Relaxed structures: R-3c Al2O3(0001) on P63mc CdS(0001)A

3 cells of Al2O3(0001) on 4 of CdS(0001)A, with [1-100] along [11-20]; the film is strained by +0.9% and +0.9% in the plane and −0.3% along its normal. The learned potential PET-MAD placed the film on the substrate, for up to three pairs of terminations. DFT then relaxed up to 6 Å on each side of the interface, with the rest of the substrate held and the rest of the film rigid, and the same atoms of each slab alone.

The interface (48 Al, 28 Cd, 72 O and 28 S atoms), relaxed in r2SCAN+rVV10:
176
Lattice="8.2985 0 0 -4.1492 7.1867 0 0 0 53.76" pbc="T T F"
Cd -0.062 2.398 7.146
S 4.138 4.802 8.077
S 1.906 1.29 8.443
S 6.316 1.287 8.441
S -0.014 4.655 8.443
Cd 4.098 2.542 9.102
Cd 2.188 5.937 9.101
Cd -2.219 5.955 9.118
Cd -0.033 2.427 9.847
S 4.149 2.393 11.711
S -2.072 5.99 11.722
S 2.072 5.99 11.715
S 0.002 2.389 12.22
Cd 2.075 1.198 12.637
Cd 6.224 1.198 12.637
Cd 0 4.791 12.637
Cd 4.149 4.791 12.637
S 2.075 1.198 15.178
S 6.224 1.198 15.178
S 0 4.791 15.178
S 4.149 4.791 15.178
Cd 0 2.396 16.018
Cd 4.149 2.396 16.018
Cd -2.075 5.989 16.018
Cd 2.075 5.989 16.018
S 0 2.396 18.558
S 4.149 2.396 18.558
S -2.075 5.989 18.558
S 2.075 5.989 18.558
Cd 2.075 1.198 19.398
Cd 6.224 1.198 19.398
Cd 0 4.791 19.398
Cd 4.149 4.791 19.398
S 2.075 1.198 21.939
S 6.224 1.198 21.939
S 0 4.791 21.939
S 4.149 4.791 21.939
Cd 0 2.396 22.779
Cd 4.149 2.396 22.779
Cd -2.075 5.989 22.779
Cd 2.075 5.989 22.779
S -0.141 2.225 25.294
S 4.045 2.581 25.297
S -1.874 5.966 25.298
S 2.067 5.983 25.328
Cd 2.052 1.197 26.062
Cd 5.964 1.188 26.137
Cd 0.116 4.583 26.139
Cd 4.261 4.996 26.14
S 2.019 1.182 28.539
S 5.436 1.168 28.649
S 0.317 4.148 28.653
S 4.431 5.414 28.655
Cd -0.451 1.099 29.347
Cd 3.184 3.356 29.343
Cd -0.819 6.275 29.343
Al 4.899 1.196 30.912
Al 0.575 3.663 30.913
Al 4.75 5.869 30.911
O 0.595 1.954 31.343
O 3.409 2.032 31.343
O -2.079 6.741 31.342
O 2.116 4.352 31.374
O 0.577 6.702 31.373
O 3.382 6.86 31.374
O 6.317 1.99 31.47
O 4.731 4.245 31.472
O -0.822 4.491 31.472
Al 2.025 1.18 32.222
Al 6.174 3.576 32.324
Al 2.025 5.972 32.253
Al 7.562 1.191 32.609
Al 3.416 3.566 32.609
Al -0.754 5.97 32.609
O 6.18 0.257 33.532
O 0.746 0.45 33.514
O 3.296 0.438 33.513
O 2.032 2.652 33.514
O 0.748 5.24 33.532
O 3.296 5.23 33.532
O -0.837 2.831 33.569
O 4.886 2.832 33.569
O -2.124 5.063 33.569
Al 4.792 1.175 34.383
Al 0.645 3.578 34.383
Al 4.786 5.973 34.383
Al 2.025 1.18 34.861
Al 6.174 3.575 34.893
Al 2.025 5.971 34.865
O 3.52 1.913 35.7
O 6.061 1.914 35.7
O 0.642 2.109 35.699
O -0.629 4.308 35.7
O 1.912 4.309 35.7
O 4.791 4.504 35.699
O -2.237 6.705 35.7
O 3.52 6.704 35.7
O 0.642 6.9 35.699
Al 7.557 1.18 36.529
Al 3.408 3.575 36.529
Al -0.741 5.971 36.529
Al 4.791 1.179 37.022
Al 0.642 3.575 37.022
Al 4.791 5.971 37.022
O 6.287 0.445 37.85
O 2.138 2.841 37.85
O -2.011 5.237 37.85
O 3.407 0.251 37.851
O 0.53 0.447 37.85
O -0.742 2.646 37.851
O 4.679 2.842 37.85
O 3.407 5.042 37.851
O 0.53 5.238 37.85
Al 2.025 1.179 38.681
Al 6.174 3.575 38.681
Al 2.025 5.971 38.681
Al 7.557 1.179 39.173
Al 3.408 3.575 39.173
Al -0.741 5.971 39.173
O 0.754 1.913 40.003
O 3.295 1.914 40.003
O 6.174 2.109 40.002
O -0.854 4.309 40.003
O 4.903 4.308 40.003
O 2.025 4.504 40.002
O 0.754 6.704 40.003
O 3.295 6.705 40.003
O -2.124 6.9 40.002
Al 4.791 1.18 40.832
Al 0.642 3.575 40.832
Al 4.791 5.971 40.832
Al 2.025 1.179 41.325
Al 6.174 3.575 41.325
Al 2.025 5.971 41.325
O 0.641 0.251 42.154
O 3.521 0.445 42.153
O 6.062 0.447 42.153
O 4.79 2.646 42.154
O -0.628 2.841 42.153
O 1.913 2.842 42.153
O 0.641 5.042 42.154
O -2.236 5.238 42.153
O 3.521 5.237 42.153
Al 7.557 1.179 42.992
Al 3.408 3.575 42.992
Al -0.742 5.971 42.992
Al 4.791 1.179 43.452
Al 0.642 3.575 43.452
Al 4.791 5.97 43.452
O 0.547 1.928 44.324
O 6.266 1.92 44.324
O 3.412 2.085 44.324
O 2.116 4.316 44.324
O 4.696 4.324 44.324
O -0.737 4.481 44.324
O -2.033 6.712 44.324
O 0.547 6.719 44.324
O 3.412 6.876 44.324
Al 2.025 1.18 45.321
Al 6.174 3.575 45.321
Al 2.025 5.971 45.321
Al 7.558 1.18 45.591
Al 3.408 3.575 45.591
Al -0.741 5.971 45.591
O 6.231 0.301 46.457
O 3.31 0.372 46.458
O 0.683 0.471 46.457
O 2.082 2.697 46.457
O -0.839 2.768 46.458
O 4.832 2.866 46.457
O -2.067 5.093 46.457
O 3.31 5.163 46.458
O 0.683 5.262 46.457
Al 4.791 1.181 46.631
Al 0.642 3.576 46.631
Al 4.791 5.972 46.631

The strained slab of R-3c Al2O3(0001) alone (48 Al and 72 O atoms), relaxed in r2SCAN+rVV10:
120
Lattice="8.2985 0 0 -4.1492 7.1867 0 0 0 28.8" pbc="T T F"
Al 4.788 1.176 6.737
Al 0.639 3.571 6.737
Al 4.788 5.967 6.737
O 0.599 1.883 6.865
O 6.27 1.986 6.864
O 3.346 2.054 6.864
O 4.748 4.278 6.864
O -0.803 4.45 6.864
O 2.121 4.381 6.864
O 0.599 6.674 6.864
O -2.029 6.777 6.864
O 3.346 6.846 6.864
Al 2.022 1.176 7.727
Al 6.171 3.572 7.727
Al 2.022 5.967 7.727
Al 7.554 1.176 7.996
Al 3.405 3.571 7.996
Al -0.744 5.967 7.996
O 6.166 0.269 9
O 0.735 0.427 9
O 3.313 0.435 9
O 2.017 2.664 9
O -0.836 2.831 8.999
O 4.884 2.823 9
O -2.132 5.06 9
O 0.735 5.218 9
O 3.314 5.226 9
Al 4.788 1.176 9.876
Al 0.639 3.571 9.876
Al 4.788 5.967 9.876
Al 2.022 1.175 10.33
Al 6.171 3.571 10.33
Al 2.022 5.966 10.33
O 3.517 1.908 11.173
O 6.058 1.909 11.174
O 0.639 2.104 11.173
O -0.632 4.304 11.173
O 1.909 4.305 11.174
O 4.788 4.5 11.173
O -2.24 6.7 11.174
O 3.517 6.699 11.173
O 0.639 6.895 11.173
Al 7.555 1.175 12.002
Al 3.405 3.571 12.002
Al -0.744 5.966 12.002
Al 4.788 1.175 12.495
Al 0.639 3.571 12.495
Al 4.788 5.966 12.495
O 3.404 0.246 13.325
O 0.527 0.442 13.324
O 6.284 0.441 13.323
O -0.745 2.642 13.325
O 2.135 2.837 13.323
O 4.676 2.838 13.324
O 3.404 5.037 13.325
O -2.014 5.232 13.323
O 0.527 5.234 13.324
Al 2.022 1.175 14.155
Al 6.171 3.571 14.155
Al 2.022 5.966 14.155
Al 7.554 1.175 14.646
Al 3.405 3.571 14.646
Al -0.744 5.966 14.646
O 0.751 1.908 15.476
O 3.292 1.909 15.477
O 6.171 2.104 15.476
O -0.857 4.305 15.477
O 4.9 4.304 15.476
O 2.022 4.5 15.476
O 0.751 6.699 15.476
O 3.292 6.7 15.477
O -2.127 6.895 15.476
Al 4.789 1.175 16.305
Al 0.639 3.571 16.305
Al 4.789 5.966 16.305
Al 2.022 1.175 16.799
Al 6.171 3.571 16.799
Al 2.022 5.966 16.799
O 0.638 0.246 17.628
O 3.518 0.441 17.626
O 6.059 0.442 17.627
O 4.787 2.642 17.628
O -0.631 2.837 17.626
O 1.91 2.838 17.627
O 0.638 5.037 17.628
O -2.239 5.234 17.627
O 3.518 5.232 17.626
Al 7.554 1.175 18.465
Al 3.405 3.571 18.465
Al -0.744 5.966 18.465
Al 4.789 1.175 18.926
Al 0.639 3.57 18.926
Al 4.788 5.966 18.926
O 0.544 1.924 19.798
O 6.263 1.916 19.797
O 3.41 2.081 19.797
O 2.114 4.311 19.797
O 4.693 4.319 19.798
O -0.74 4.476 19.797
O -2.036 6.707 19.797
O 0.544 6.715 19.798
O 3.41 6.872 19.797
Al 2.022 1.175 20.795
Al 6.172 3.571 20.795
Al 2.022 5.966 20.795
Al 7.555 1.175 21.065
Al 3.405 3.571 21.065
Al -0.744 5.966 21.065
O 6.228 0.297 21.93
O 3.307 0.368 21.932
O 0.68 0.467 21.931
O 2.079 2.692 21.93
O -0.842 2.763 21.932
O 4.829 2.862 21.931
O -2.07 5.088 21.93
O 3.307 5.159 21.932
O 0.68 5.258 21.931
Al 4.788 1.176 22.105
Al 0.639 3.572 22.105
Al 4.788 5.967 22.105

The interface (48 Al, 28 Cd, 72 O and 28 S atoms), relaxed in r2SCAN+rVV10:
176
Lattice="8.2985 0 0 -4.1492 7.1867 0 0 0 53.76" pbc="T T F"
S 2.058 1.144 6.602
S -0.062 4.819 6.604
S 4.183 4.824 6.606
Cd 0.375 2.621 7.587
Cd 3.745 2.622 7.582
Cd 2.059 5.546 7.582
Cd -2.087 5.992 7.563
S -0.014 2.397 10.077
S 4.146 2.396 10.074
S -2.083 5.993 10.128
S 2.067 5.999 10.073
Cd 2.066 1.191 10.909
Cd 6.214 1.201 10.909
Cd -0.017 4.802 10.909
Cd 4.15 4.799 10.909
S 2.075 1.198 13.45
S 6.224 1.198 13.45
S 0 4.791 13.45
S 4.149 4.791 13.45
Cd 0 2.396 14.29
Cd 4.149 2.396 14.29
Cd -2.075 5.989 14.29
Cd 2.075 5.989 14.29
S 0 2.396 16.831
S 4.149 2.396 16.831
S -2.075 5.989 16.831
S 2.075 5.989 16.831
Cd 2.075 1.198 17.671
Cd 6.224 1.198 17.671
Cd 0 4.791 17.671
Cd 4.149 4.791 17.671
S 2.075 1.198 20.211
S 6.224 1.198 20.211
S 0 4.791 20.211
S 4.149 4.791 20.211
Cd 0 2.396 21.051
Cd 4.149 2.396 21.051
Cd -2.075 5.989 21.051
Cd 2.075 5.989 21.051
S 0 2.396 23.592
S 4.149 2.396 23.592
S -2.075 5.989 23.592
S 2.075 5.989 23.592
Cd 2.073 1.217 24.35
Cd 0.014 4.783 24.342
Cd 4.131 4.783 24.351
Cd 6.221 1.199 24.661
S 0.014 4.786 26.843
S 2.069 1.195 26.852
S 4.151 4.781 26.853
Cd -2.066 5.98 27.124
S 6.222 1.195 27.385
Cd 0.121 2.467 27.995
Cd 4.02 2.457 28.001
Cd 2.085 5.841 27.996
S 2.072 3.589 29.241
Al 2.067 3.583 31.503
O 7.665 0.307 31.927
O 4.729 0.374 31.927
O 2.105 0.486 31.913
O 6.255 2.883 31.927
O -0.634 5.099 31.913
O 4.73 5.165 31.913
O 3.482 2.712 31.97
O 0.606 2.793 31.969
O 2.113 5.244 31.97
Al 6.216 1.188 32.068
Al -2.082 5.979 32.052
Al 0.696 1.204 32.774
Al 4.813 3.585 32.775
Al 0.692 5.96 32.775
Al 3.43 1.204 33.041
Al -0.675 3.592 33.041
Al 3.446 5.954 33.042
O -0.635 1.912 34.046
O 4.865 2.079 34.047
O -2.168 4.361 34.036
O -0.639 6.713 34.036
O 1.971 6.758 34.047
O -3.44 6.862 34.036
O 1.958 1.912 34.094
O 3.569 4.324 34.094
O 0.674 4.513 34.094
Al 2.067 3.583 34.909
Al 6.216 1.188 34.973
Al -2.083 5.979 34.967
Al 0.694 1.193 35.388
Al 4.822 3.589 35.388
Al 0.684 5.966 35.388
O 2.066 0.259 36.239
O 4.946 0.453 36.239
O 7.486 0.454 36.238
O 6.215 2.655 36.239
O 0.797 2.849 36.239
O 3.337 2.85 36.238
O 2.066 5.05 36.239
O -0.812 5.245 36.238
O 4.946 5.244 36.239
Al 3.45 1.188 37.068
Al -0.699 3.583 37.068
Al 3.45 5.979 37.068
Al 6.216 1.187 37.561
Al 2.067 3.583 37.561
Al -2.082 5.979 37.561
O 2.179 1.92 38.391
O 4.72 1.922 38.389
O -0.698 2.116 38.389
O -1.97 4.316 38.391
O 0.571 4.317 38.389
O 3.451 4.512 38.389
O -3.578 6.713 38.389
O 2.179 6.711 38.391
O -0.698 6.907 38.389
Al 0.684 1.187 39.22
Al 4.833 3.583 39.22
Al 0.684 5.978 39.22
Al 3.45 1.187 39.712
Al -0.699 3.583 39.712
Al 3.45 5.979 39.712
O 4.833 0.259 40.543
O 1.954 0.454 40.541
O 7.712 0.453 40.542
O 0.683 2.655 40.543
O 3.563 2.849 40.542
O 6.103 2.85 40.541
O 4.833 5.05 40.543
O -0.586 5.244 40.542
O 1.954 5.245 40.541
Al 6.216 1.188 41.371
Al 2.067 3.583 41.371
Al -2.082 5.979 41.371
Al 0.684 1.187 41.864
Al 4.833 3.583 41.864
Al 0.684 5.979 41.864
O -0.812 1.922 42.693
O 4.945 1.92 42.694
O 2.068 2.116 42.692
O 0.796 4.316 42.694
O 3.337 4.317 42.693
O -2.082 4.512 42.692
O -3.353 6.711 42.694
O -0.812 6.713 42.693
O 2.068 6.907 42.692
Al 3.45 1.187 43.531
Al -0.699 3.583 43.531
Al 3.45 5.978 43.531
Al 6.217 1.188 43.991
Al 2.067 3.583 43.991
Al -2.082 5.979 43.991
O 7.595 0.282 44.864
O 2.163 0.439 44.863
O 4.743 0.446 44.863
O 3.446 2.677 44.864
O 0.594 2.842 44.863
O 6.312 2.835 44.863
O -0.703 5.073 44.864
O 2.163 5.23 44.863
O 4.743 5.237 44.863
Al 0.684 1.188 45.861
Al 4.833 3.583 45.861
Al 0.684 5.979 45.861
Al 3.45 1.188 46.13
Al -0.699 3.583 46.13
Al 3.45 5.979 46.13
O 2.026 1.897 46.997
O -0.602 1.996 46.996
O 4.776 2.066 46.996
O -2.123 4.293 46.997
O 3.548 4.391 46.996
O 0.627 4.462 46.996
O 2.026 6.688 46.997
O -0.602 6.787 46.996
O -3.523 6.857 46.996
Al 6.216 1.188 47.171
Al 2.066 3.584 47.171
Al -2.083 5.979 47.171
